Relaxed structures from a DFT study of an O vacancy near the interface of GeO2 on Ge(001)

They can include metastable forms and reference structures, such as a clean host or a free molecule. Learned potentials proposed many of the starting structures, and made any amorphous part.

A periodic cell (Ge248H12O125, charge -1, net moment 1 μB), relaxed in HSE06:
385
Lattice="11.3532 11.3532 0 -11.3532 11.3532 0 0.4811 -0.3806 28.5721" pbc="T T T"
O -3.174 13.392 -0.002
H 4.354 9.212 0.062
H -7.005 9.326 0.094
O -6.292 16.168 0.146
O 4.992 16.224 0.147
O 5.918 11.729 0.537
O -5.548 11.936 0.567
O -2.791 8.258 0.832
O -2.728 19.601 0.823
O -8.181 14.192 0.854
O 3.16 14.193 0.852
H -0.189 5.44 1.045
H -0.19 16.815 1.072
Ge 1.998 7.42 1.305
Ge -1.605 9.496 1.343
Ge -4.143 12.727 1.318
Ge 7.22 12.667 1.282
Ge 2.063 18.796 1.325
Ge -9.379 13.016 1.438
Ge 1.964 13.011 1.431
Ge -1.551 20.831 1.35
Ge -1.17 4.368 1.524
Ge 3.853 9.146 1.488
Ge -7.476 9.186 1.525
Ge -7.059 15.393 1.525
Ge 4.278 15.389 1.53
Ge -1.166 15.741 1.556
Ge -3.902 18.475 1.583
Ge -3.903 7.121 1.671
Ge 0.184 8.396 2.676
Ge -8.304 11.19 2.724
Ge -2.759 11.206 2.679
Ge 3.046 11.169 2.69
Ge 8.627 11.196 2.667
Ge 0.215 19.738 2.69
Ge 0.176 2.753 2.752
Ge 2.94 5.642 2.757
Ge 5.745 8.348 2.838
Ge -5.442 14.139 2.844
Ge 0.176 14.109 2.756
Ge 5.912 14.1 2.799
Ge 2.949 16.994 2.78
Ge -5.61 8.365 2.887
Ge -2.616 5.586 3.025
Ge -2.644 16.966 3.012
Ge 1.518 9.883 4.147
Ge -1.279 12.624 4.096
Ge 4.485 12.594 4.146
Ge 10.084 12.618 4.096
Ge 1.549 4.197 4.19
Ge -9.826 9.883 4.165
Ge -4.166 9.872 4.194
Ge 7.189 9.858 4.159
Ge -6.862 12.611 4.171
Ge 1.546 15.547 4.2
Ge -4.101 4.14 4.293
Ge 4.408 6.911 4.271
Ge -1.147 7.038 4.272
Ge -4.095 15.525 4.318
Ge 4.405 18.264 4.296
Ge -1.15 18.388 4.267
Ge -8.335 14.084 5.539
Ge 3.024 14.075 5.53
Ge -2.639 2.687 5.601
Ge -8.388 8.426 5.596
Ge 2.965 8.425 5.574
Ge -2.678 8.455 5.58
Ge -11.238 11.258 5.605
Ge 0.113 11.259 5.596
Ge -2.64 14.05 5.608
Ge -2.678 19.813 5.57
Ge 0.203 5.583 5.687
Ge 5.854 11.247 5.654
Ge -5.505 11.258 5.68
Ge -5.541 16.901 5.715
Ge 0.192 16.933 5.69
Ge 5.823 16.883 5.706
Ge -1.248 4.137 7.031
Ge -4.08 7.015 7.01
Ge -6.953 9.821 7.033
Ge -1.286 9.848 7.044
Ge 4.402 9.82 7.015
Ge 10.061 9.849 7.045
Ge -9.781 12.69 6.972
Ge 1.572 12.688 6.967
Ge -1.25 15.49 7.042
Ge -4.082 18.38 7.01
Ge 1.611 7.008 7.069
Ge -4.065 12.67 7.062
Ge 7.287 12.659 7.051
Ge -6.96 15.461 7.067
Ge 4.397 15.451 7.061
Ge 1.601 18.358 7.075
Ge 0.182 2.731 8.447
Ge -2.679 5.58 8.416
Ge -5.507 8.41 8.445
Ge 0.145 8.412 8.447
Ge 5.843 8.418 8.445
Ge -8.379 11.266 8.406
Ge 2.979 11.263 8.397
Ge 0.185 14.082 8.448
Ge -2.685 16.94 8.418
Ge 3.008 5.567 8.487
Ge -2.674 11.254 8.499
Ge 8.675 11.253 8.501
Ge -5.508 14.072 8.467
Ge 5.848 14.063 8.461
Ge 3.008 16.914 8.481
Ge 0.137 19.767 8.451
Ge -4.093 4.176 9.837
Ge -9.775 9.84 9.831
Ge 1.587 9.838 9.828
Ge -6.961 12.658 9.848
Ge 4.394 12.653 9.845
Ge -4.097 15.538 9.842
Ge -1.229 1.322 9.886
Ge 1.577 4.144 9.896
Ge -6.907 6.987 9.876
Ge -1.276 6.982 9.86
Ge 4.448 6.99 9.881
Ge -4.112 9.828 9.894
Ge 7.237 9.831 9.899
Ge -1.227 12.674 9.886
Ge 1.58 15.494 9.895
Ge -1.283 18.338 9.866
Ge -2.656 14.146 11.245
Ge 0.19 -0.125 11.285
Ge 3.015 2.722 11.31
Ge -2.656 2.789 11.25
Ge -5.506 5.552 11.293
Ge 0.14 5.57 11.285
Ge 5.844 5.557 11.304
Ge -8.34 8.443 11.253
Ge -2.685 8.396 11.301
Ge 3.015 8.442 11.26
Ge 8.66 8.398 11.309
Ge -5.577 11.242 11.279
Ge 0.196 11.226 11.279
Ge 5.775 11.243 11.287
Ge 3.019 14.071 11.307
Ge 0.14 16.924 11.282
Ge 1.59 7.009 12.633
Ge -4.15 12.745 12.569
Ge 7.205 12.744 12.579
Ge 1.589 18.367 12.629
Ge 1.624 1.259 12.719
Ge -1.254 4.162 12.742
Ge 4.423 4.153 12.739
Ge -4.117 6.974 12.718
Ge 7.23 6.978 12.733
Ge -1.217 9.805 12.686
Ge 10.127 9.809 12.693
Ge 1.626 12.608 12.716
Ge -1.254 15.518 12.738
Ge 4.426 15.507 12.731
Ge -6.977 9.844 12.757
Ge 4.377 9.841 12.768
Ge -2.721 11.323 13.885
Ge 8.622 11.318 13.906
Ge 0.214 2.688 14.087
Ge 2.961 5.609 14.088
Ge -5.573 8.377 14.132
Ge 0.236 8.381 14.126
Ge 0.217 14.043 14.077
Ge -5.501 14.066 14.139
Ge 5.853 14.075 14.138
Ge 2.966 16.965 14.077
Ge 0.235 19.738 14.123
Ge -2.684 5.601 14.156
Ge 5.773 8.377 14.157
Ge -2.681 16.953 14.158
Ge -8.363 11.244 14.274
Ge 2.985 11.24 14.277
Ge -4.049 9.872 15.3
Ge 7.292 9.874 15.334
Ge -1.287 12.611 15.371
Ge 10.061 12.612 15.383
Ge 1.614 4.13 15.492
Ge -1.185 6.97 15.549
Ge 1.614 15.49 15.478
Ge -1.183 18.328 15.547
Ge -4.098 4.165 15.559
Ge 4.259 7.031 15.62
Ge -6.839 12.627 15.649
Ge 4.508 12.635 15.636
Ge -4.097 15.509 15.554
Ge 4.276 18.389 15.597
Ge 1.55 9.774 15.723
Ge 1.548 21.14 15.712
Ge -2.198 8.95 16.557
Ge 9.162 8.952 16.57
Ge -0.469 10.771 16.72
Ge 10.886 10.776 16.735
Ge -2.414 2.89 16.795
Ge -2.404 14.24 16.788
Ge 3.324 3.047 16.917
Ge -0.016 5.275 16.889
Ge 5.642 5.458 16.856
Ge -5.325 11.141 16.895
Ge 5.997 11.158 16.908
Ge 3.322 14.408 16.897
Ge -0.011 16.633 16.881
Ge 5.634 16.818 16.864
Ge 2.957 19.764 17.248
O -1.264 4.106 17.314
Ge 2.941 8.404 17.292
O -1.263 15.465 17.3
O 4.491 4.26 17.499
O 4.479 15.621 17.49
H -4.426 11.993 17.79
H 6.894 12.012 17.802
O 6.453 6.429 18.1
H 0.584 5.656 18.223
O -4.96 6.418 18.154
O -2.942 8.8 18.164
O 8.461 8.787 18.19
H 0.593 16.997 18.216
O -2.853 13.51 18.337
O 8.449 13.509 18.329
O 2.508 2.457 18.37
Ge -6.646 9.725 18.376
Ge 4.684 9.744 18.396
O -0.527 11.479 18.352
O 10.828 11.471 18.374
O 2.531 13.82 18.358
O 2.098 18.781 18.511
O 2.075 7.451 18.582
O -0.679 7.5 19.341
O 3.906 11.03 19.309
O -7.382 11.067 19.257
O -0.637 18.809 19.375
O 5.591 8.748 19.537
O -4.6 15.23 19.52
O -5.837 8.719 19.594
O 6.741 15.25 19.563
Ge -4.998 7.197 19.72
Ge 6.381 7.207 19.673
Ge -2.166 8.385 19.664
O 1.083 9.723 19.742
Ge -2.124 19.7 19.687
O 1.121 21.048 19.685
Ge 0.95 7.989 19.825
Ge 8.227 14.345 19.838
Ge -3.094 14.371 19.828
Ge 1.008 19.312 19.787
Ge 11.099 10.745 19.93
Ge -0.295 10.78 19.924
Ge 2.591 14.306 20.032
Ge 2.588 2.925 20.05
O -1.729 3.954 20.198
O 3.844 4.1 20.248
O -1.731 15.369 20.222
O 3.851 15.48 20.275
O -3.404 7.444 20.426
O 7.969 7.408 20.419
O 1.101 15.119 20.389
O 1.101 3.709 20.469
O -1.67 9.843 20.495
O 9.739 9.8 20.521
Ge -5.856 15.74 20.648
Ge 5.5 15.747 20.709
O 5.557 6.115 20.757
O -5.739 6.122 20.889
Ge -7.368 11.567 20.914
O 0.188 0.661 20.996
Ge 3.902 11.566 20.962
O 0.092 12.08 20.973
O 2.794 12.908 21.031
O -8.479 12.89 21.055
O -3.316 13.261 21.149
O 7.989 13.232 21.151
Ge -0.406 3.854 21.326
O -5.754 12.064 21.337
O 5.526 12.104 21.299
Ge -0.369 15.271 21.306
O 1.395 18.846 21.412
O 1.211 7.524 21.481
O -7.82 10.215 21.899
O 3.388 10.304 22.006
O -0.473 5.378 22.114
Ge -4.782 13.284 22.102
Ge 6.528 13.255 22.117
O -5.455 14.895 22.121
O -0.389 16.799 22.096
O 5.893 14.889 22.176
O 5.377 8.293 22.458
O -0.671 2.68 22.577
O -5.657 8.396 22.582
O -0.578 14.126 22.597
Ge -0.048 1.058 22.678
Ge -0.095 12.458 22.663
Ge 0.341 6.737 22.793
Ge 0.576 18.069 22.769
Ge 4.328 9.427 23.215
Ge -6.909 9.486 23.186
O 10.201 11.259 23.314
O -1.29 11.385 23.283
Ge 5.996 6.877 23.497
O -1.036 7.576 23.526
O 3.495 14.079 23.601
O 1.389 1.044 23.662
O 3.44 3.001 23.678
O -3.664 6.392 23.72
O 1.3 12.307 23.693
O 6.934 12.846 23.738
O -4.38 12.903 23.735
O -0.625 18.956 23.676
Ge -5.222 7.173 23.778
O 1.878 17.506 23.794
H 3.709 3.904 23.903
O 4.325 6.058 23.897
O 1.473 6.369 24.046
H 3.97 14.838 23.951
O 4.73 17.473 23.996
O -8.087 8.598 24.11
O -6.295 10.818 24.132
O 5.033 10.752 24.135
O 3.079 8.683 24.186
Ge -1.942 17.995 24.521
Ge 2.142 2.316 24.596
Ge -2.146 6.739 24.601
Ge 3.047 6.985 24.59
O 7.944 10.343 24.554
O -3.416 10.403 24.648
Ge 6.551 11.392 24.619
Ge -4.785 11.484 24.648
Ge 2.197 13.498 24.597
Ge 3.247 18.264 24.562
O 0.959 3.554 24.895
Ge 9.533 11.021 24.915
Ge -1.812 11.097 24.926
O 5.914 8.061 24.958
O 1.177 14.833 25.013
O -1.327 5.287 25.119
O -5.313 8.242 25.17
O -0.96 16.705 25.267
O -0.855 9.814 25.598
O 10.403 9.739 25.698
H 9.493 12.298 25.729
H -1.827 12.345 25.783
O -2.677 18.898 25.895
Ge -0.138 4.337 25.977
O -2.641 7.654 26.019
O 2.907 12.716 25.977
O -8.533 12.906 26.013
Ge 0.083 15.624 26.094
O 2.978 6.796 26.343
Ge 6.993 7.882 26.271
O 6.424 11.935 26.279
O -4.954 12.047 26.291
O 3.129 18.09 26.295
O -9.686 10.255 26.447
Ge -4.272 8.033 26.534
O 1.71 10.103 26.595
O -1.008 3.036 26.776
O -0.853 14.35 26.87
Ge 0.202 20.794 26.934
Ge 0.139 9.454 26.959
O 0.542 19.092 27.018
O 6.368 6.491 27.14
O 0.338 7.737 27.1
Ge 2.688 11.434 27.107
Ge -8.701 11.54 27.06
O 0.807 5.112 27.232
O -4.956 6.631 27.3
O 6.808 9.286 27.331
O 1.057 16.41 27.335
Ge 1.663 6.639 27.474
O -4.476 9.473 27.494
O -7.17 10.793 27.465
Ge 5.961 10.804 27.51
Ge 1.827 17.986 27.479
O 4.213 10.74 27.57
Ge -5.433 10.957 27.551
O -3.201 15.659 27.646
O -3.262 4.349 27.691
Ge -2.005 3.232 28.205
Ge -1.949 14.578 28.226
Ge -4.383 16.759 28.345
Ge -4.416 5.431 28.451
O -0.594 9.978 28.463
O -9.554 12.039 28.499
O 1.798 12.038 28.486
O 8.62 13.012 28.532
O -0.438 21.274 28.494

A periodic cell (Ge248H12O125, charge -2), relaxed in HSE06:
385
Lattice="11.3532 11.3532 0 -11.3532 11.3532 0 0.4811 -0.3806 28.5721" pbc="T T T"
H 4.357 9.233 0.068
O -6.338 16.284 0.127
H -6.98 9.338 0.236
O 4.972 16.257 0.249
O 5.936 11.69 0.518
O -5.56 11.921 0.501
O -2.782 8.264 0.849
O -8.181 14.199 0.824
O -2.687 19.583 0.819
O 3.163 14.222 0.921
H -0.191 5.431 1.04
H -0.116 16.787 1.027
Ge 1.997 7.431 1.32
Ge 7.228 12.635 1.286
Ge -4.155 12.702 1.269
Ge -1.608 9.51 1.356
Ge -9.36 13.002 1.431
Ge 2.084 18.641 1.351
Ge -1.44 20.72 1.417
Ge -1.167 4.365 1.544
Ge 3.863 9.155 1.498
Ge 1.978 13.026 1.476
Ge -7.064 15.415 1.486
Ge -7.528 9.106 1.636
Ge 4.259 15.426 1.639
Ge -1.105 15.749 1.568
Ge -3.877 18.48 1.589
Ge -3.907 7.143 1.697
Ge 8.683 11.161 2.632
Ge 0.185 8.41 2.689
Ge -8.285 11.182 2.742
Ge -2.773 11.212 2.689
Ge 3.061 11.173 2.713
Ge 0.194 2.744 2.75
Ge 2.941 5.64 2.756
Ge 5.765 8.354 2.841
Ge -5.44 14.141 2.799
Ge 0.203 14.12 2.809
Ge 5.926 14.085 2.809
Ge 0.317 19.647 2.789
Ge -5.598 8.373 2.945
Ge -2.617 5.591 3.034
Ge -2.605 16.972 3.013
Ge 2.971 17.012 2.967
Ge -1.278 12.627 4.106
Ge 10.101 12.605 4.095
Ge 1.556 4.195 4.193
Ge -9.817 9.896 4.204
Ge -4.15 9.871 4.229
Ge 1.528 9.886 4.16
Ge 7.228 9.856 4.155
Ge -6.86 12.629 4.165
Ge 4.508 12.587 4.173
Ge -4.082 4.127 4.309
Ge 4.42 6.91 4.263
Ge -1.144 7.042 4.281
Ge -4.08 15.519 4.287
Ge 1.58 15.515 4.291
Ge -1.132 18.378 4.322
Ge -6.869 6.897 4.398
Ge -8.32 14.096 5.548
Ge -2.615 2.679 5.603
Ge -8.362 8.432 5.616
Ge 2.98 8.423 5.575
Ge -2.657 8.461 5.607
Ge -11.222 11.271 5.631
Ge 0.121 11.261 5.609
Ge 3.045 14.039 5.586
Ge -2.64 14.054 5.613
Ge -2.67 19.804 5.593
Ge 0.213 5.585 5.689
Ge 5.884 11.234 5.658
Ge -5.502 11.274 5.686
Ge -5.524 16.895 5.701
Ge 0.197 16.911 5.739
Ge -5.462 5.515 5.774
Ge -1.232 4.136 7.036
Ge -6.941 9.832 7.049
Ge 4.42 9.814 7.018
Ge -9.77 12.707 6.987
Ge 1.584 12.665 7.002
Ge -4.082 18.376 7.019
Ge -4.032 7.013 7.055
Ge 1.625 7.01 7.071
Ge -1.266 9.851 7.064
Ge 10.07 9.855 7.056
Ge -4.061 12.677 7.07
Ge 7.305 12.657 7.057
Ge 4.422 15.443 7.088
Ge -6.946 15.472 7.07
Ge -1.253 15.48 7.071
Ge 1.616 18.363 7.088
Ge -2.639 5.579 8.444
Ge 2.994 11.242 8.415
Ge -8.369 11.278 8.417
Ge -2.687 16.94 8.432
Ge 0.197 2.744 8.46
Ge 3.022 5.576 8.493
Ge -5.491 8.416 8.453
Ge 0.167 8.413 8.459
Ge 5.846 8.411 8.455
Ge -2.665 11.261 8.506
Ge 8.684 11.254 8.512
Ge -5.501 14.082 8.475
Ge 0.19 14.072 8.466
Ge 5.867 14.053 8.478
Ge 3.02 16.914 8.49
Ge 0.145 19.769 8.459
Ge -4.077 4.177 9.843
Ge 1.603 9.829 9.848
Ge -9.771 9.85 9.835
Ge -1.221 1.329 9.89
Ge 1.587 4.159 9.903
Ge -6.898 6.993 9.88
Ge -1.245 6.982 9.877
Ge 4.452 6.996 9.897
Ge -4.1 9.832 9.899
Ge 7.239 9.832 9.903
Ge 4.405 12.645 9.853
Ge -6.955 12.67 9.855
Ge -1.221 12.672 9.903
Ge -4.096 15.544 9.857
Ge 1.586 15.497 9.901
Ge -1.282 18.343 9.871
Ge 0.191 -0.12 11.291
Ge 3.018 2.734 11.312
Ge -2.644 2.794 11.257
Ge -5.496 5.555 11.291
Ge 0.16 5.578 11.306
Ge 5.847 5.564 11.318
Ge -2.668 8.398 11.297
Ge 3.023 8.44 11.283
Ge 8.659 8.403 11.315
Ge -8.336 8.45 11.251
Ge 0.205 11.222 11.288
Ge 5.78 11.239 11.299
Ge -5.566 11.251 11.277
Ge 3.025 14.067 11.305
Ge -2.65 14.151 11.254
Ge 0.141 16.927 11.284
Ge -4.139 12.746 12.571
Ge 7.21 12.75 12.577
Ge 1.581 18.383 12.623
Ge 1.619 1.275 12.715
Ge -1.247 4.171 12.748
Ge 4.418 4.163 12.742
Ge -4.101 6.977 12.707
Ge 1.597 7.016 12.658
Ge 7.233 6.987 12.746
Ge -1.209 9.802 12.691
Ge 10.119 9.819 12.699
Ge -6.973 9.855 12.747
Ge 1.631 12.612 12.72
Ge -1.252 15.525 12.746
Ge 4.431 15.507 12.722
Ge 4.38 9.845 12.783
Ge -2.711 11.32 13.885
Ge 8.619 11.332 13.915
Ge 2.96 16.969 14.048
Ge 0.21 2.695 14.095
Ge 2.962 5.611 14.103
Ge -5.556 8.387 14.103
Ge 0.235 8.387 14.144
Ge 0.218 14.044 14.08
Ge -5.501 14.072 14.12
Ge 5.858 14.079 14.133
Ge 0.222 19.748 14.127
Ge -2.677 5.61 14.157
Ge 5.772 8.382 14.17
Ge -2.674 16.965 14.169
Ge 2.985 11.248 14.286
Ge -8.366 11.26 14.254
Ge -4.047 9.876 15.296
Ge 7.282 9.893 15.341
Ge -1.279 12.602 15.374
Ge 10.049 12.634 15.399
Ge 1.605 4.137 15.5
Ge -4.107 15.511 15.533
Ge 1.612 15.507 15.464
Ge 4.289 18.394 15.537
Ge -4.095 4.171 15.552
Ge -1.189 6.976 15.565
Ge 4.254 7.036 15.63
Ge -6.841 12.64 15.623
Ge 4.512 12.647 15.635
Ge -1.185 18.342 15.577
Ge 1.544 9.788 15.733
Ge 1.533 21.176 15.688
Ge -2.203 8.959 16.568
Ge 9.154 8.98 16.575
Ge -2.424 2.91 16.821
Ge 5.64 5.454 16.842
Ge -0.471 10.774 16.752
Ge 10.879 10.809 16.754
Ge -2.431 14.225 16.758
Ge 5.629 16.831 16.825
Ge 3.323 3.048 16.899
Ge -0.021 5.282 16.905
Ge -5.344 11.15 16.869
Ge 5.987 11.171 16.922
Ge 3.319 14.427 16.871
Ge -0.02 16.616 16.89
Ge 2.959 19.766 17.144
Ge 2.927 8.413 17.293
O -1.286 15.448 17.26
O -1.265 4.113 17.352
O 4.478 4.267 17.494
O 4.472 15.645 17.473
H -4.455 11.988 17.785
H 6.885 12.022 17.819
O 6.484 6.417 18.071
O -4.948 6.458 18.086
H 0.589 5.67 18.233
O -2.955 8.824 18.173
O 8.42 8.863 18.189
O 2.516 2.43 18.345
Ge -6.69 9.739 18.319
O -2.901 13.479 18.295
O 2.509 13.817 18.314
H 0.571 16.878 18.254
O 2.064 18.709 18.32
Ge 4.664 9.75 18.398
O -0.519 11.459 18.394
O 10.766 11.521 18.396
O 8.417 13.54 18.354
O 2.041 7.49 18.592
O -7.443 11.069 19.207
O -0.698 18.778 19.198
O 3.837 10.998 19.318
O -0.705 7.52 19.367
O 1.084 20.999 19.38
O 5.586 8.739 19.512
O -5.85 8.758 19.533
O -4.694 15.169 19.467
O 6.676 15.285 19.531
Ge 6.371 7.196 19.641
Ge 0.958 19.272 19.561
Ge -2.145 19.686 19.645
Ge -5.022 7.233 19.651
Ge -2.196 8.401 19.679
Ge -3.176 14.335 19.782
Ge 0.928 7.991 19.858
O 1.049 9.726 19.879
Ge 11.129 10.694 19.884
Ge 8.152 14.379 19.856
Ge 2.559 2.919 20.018
Ge -0.334 10.787 19.987
Ge 2.514 14.32 19.983
O -1.825 15.353 20.146
O 3.753 4.155 20.23
O 3.748 15.523 20.214
O -1.81 3.981 20.262
O 1.007 15.111 20.307
O 1.013 3.608 20.393
O -3.444 7.444 20.405
O 7.957 7.395 20.388
O 9.806 9.727 20.524
O -1.724 9.854 20.528
Ge -5.924 15.726 20.605
Ge 5.4 15.799 20.636
O 5.524 6.1 20.697
O -5.83 6.173 20.782
Ge -7.388 11.549 20.869
O 0.38 0.439 21.048
Ge 3.806 11.575 20.958
O 0.005 12.111 21.022
O -8.426 12.925 21.048
O 2.712 12.931 20.995
O -3.361 13.248 21.128
O 7.871 13.274 21.17
Ge -0.461 15.299 21.224
O 1.337 18.911 21.208
Ge -0.445 3.776 21.329
O -5.761 12 21.296
O 5.43 12.125 21.282
O 1.207 7.408 21.473
O -7.849 10.188 21.836
O -0.508 16.892 21.873
O 3.274 10.357 22.04
Ge -4.836 13.254 22.068
Ge 6.381 13.321 22.093
O -5.531 14.854 22.064
O 5.761 14.954 22.111
O -0.426 5.237 22.225
O 5.227 8.305 22.42
O -0.718 2.5 22.475
O -5.603 8.43 22.499
Ge 0.563 18.066 22.537
O -0.632 14.221 22.577
Ge 0.085 0.966 22.681
Ge -0.181 12.542 22.702
Ge 0.329 6.674 22.808
Ge -6.927 9.432 23.105
Ge 4.223 9.439 23.22
O -1.389 11.496 23.34
Ge 5.901 6.851 23.414
O 1.899 17.379 23.402
O -1.063 7.543 23.469
O 10.439 11.156 23.474
O -0.526 19.036 23.514
O 1.553 1.113 23.587
O -3.644 6.364 23.617
Ge -5.206 7.134 23.633
O 3.434 14.093 23.605
O 1.202 12.401 23.746
O -4.47 12.872 23.708
O 4.783 17.379 23.656
O 3.48 3.141 23.791
O 6.673 12.992 23.754
O 4.216 6.048 23.888
O -8.1 8.449 23.934
H 3.682 4.075 23.971
H 3.978 14.805 23.955
O 1.405 6.372 24.122
O -6.362 10.742 24.113
O 2.977 8.696 24.195
O 4.923 10.756 24.165
Ge 3.268 18.073 24.248
O 7.882 10.561 24.363
Ge 2.172 2.382 24.62
Ge -2.173 6.726 24.561
Ge 2.991 7.003 24.619
O -3.479 10.386 24.641
Ge -4.866 11.449 24.622
Ge 6.416 11.482 24.586
Ge 2.137 13.574 24.637
Ge 9.361 11.4 24.834
O 0.866 3.506 24.873
O 5.817 8.052 24.906
Ge -1.894 11.105 24.969
O 1.165 14.947 25.046
O -1.367 5.29 25.135
O -5.403 8.097 25.09
Ge -1.169 18.561 25.086
H 9.155 12.858 25.173
O -0.973 16.835 25.218
O -2.748 19.125 25.477
O -0.895 9.827 25.597
H -1.954 12.313 25.881
O 3.066 17.655 25.896
Ge -0.162 4.349 25.982
O -2.716 7.652 25.951
O 2.847 12.78 26.013
O -8.556 12.936 26.043
Ge 6.977 7.919 26.142
Ge 0.087 15.761 26.132
O 9.972 10.56 26.24
O -0.061 19.375 26.199
O -9.859 10.357 26.321
O -5.068 12.014 26.259
O 6.39 11.96 26.269
O 2.971 6.838 26.376
Ge -4.362 7.973 26.467
O 1.667 10.162 26.59
O -1.031 3.063 26.802
O -0.863 14.461 26.847
Ge -0.029 21.024 26.833
O 6.58 6.465 27.015
Ge 0.112 9.48 26.958
Ge -8.783 11.534 27.035
O 0.325 7.763 27.1
Ge 2.666 11.471 27.124
O 0.814 5.127 27.209
O 6.794 9.29 27.242
Ge 1.905 18.273 27.163
O -4.994 6.587 27.294
O 0.903 16.732 27.306
O -4.582 9.428 27.399
O -7.271 10.731 27.429
Ge 1.645 6.662 27.492
O 4.197 10.756 27.547
Ge 5.948 10.805 27.487
Ge -5.531 10.909 27.518
O -3.297 4.341 27.744
O -3.218 15.608 27.726
Ge -2.023 3.237 28.238
Ge -1.915 14.57 28.258
Ge -4.363 16.783 28.341
Ge -4.441 5.444 28.495
O -0.614 9.994 28.468
O -9.584 12.027 28.504
O 1.808 12.054 28.529
O 8.618 13.008 28.543
O -2.641 12.981 28.561
O -0.118 20.956 28.563
